Relaxed structures from a DFT study of gaseous GaH(NH2)2; name: diamidohydridogallium

They can include metastable forms and fragments. An ion may have rearranged or come apart. Learned potentials proposed many of the starting structures.

The neutral form of GaH(NH2)2 (1 Ga, 5 H and 2 N atoms, singlet), relaxed in ωB97X-D3(BJ):
8
pbc="F F F"
Ga 0.144 0.283 -0.581
H 0.485 0.948 -1.941
N 0.357 -1.503 -0.317
H 0.701 -2.13 -1.024
H 0.156 -1.982 0.544
N -0.485 1.257 0.819
H -0.626 2.252 0.783
H -0.731 0.875 1.716

The cation of GaH(NH2)2 (1 Ga, 5 H and 2 N atoms, charge +1, doublet), relaxed in ωB97X-D3(BJ):
8
pbc="F F F"
Ga 0.232 0.216 -0.837
H 0.441 1.169 -2.003
N 0.349 -1.466 -0.287
H 0.672 -2.217 -0.879
H 0.109 -1.798 0.634
N -0.465 1.18 0.808
H -0.656 2.184 0.863
H -0.681 0.731 1.702

The anion of GaH(NH2)2 (1 Ga, 5 H and 2 N atoms, charge -1, doublet), relaxed in ωB97X-D3(BJ):
8
pbc="F F F"
Ga -0.205 0.204 -0.723
H 0.547 1.068 -1.868
N 0.647 -1.487 -0.338
H 0.307 -2.223 -0.947
H 0.411 -1.778 0.607
N -0.255 1.195 0.936
H -0.477 2.172 0.773
H -0.975 0.849 1.559
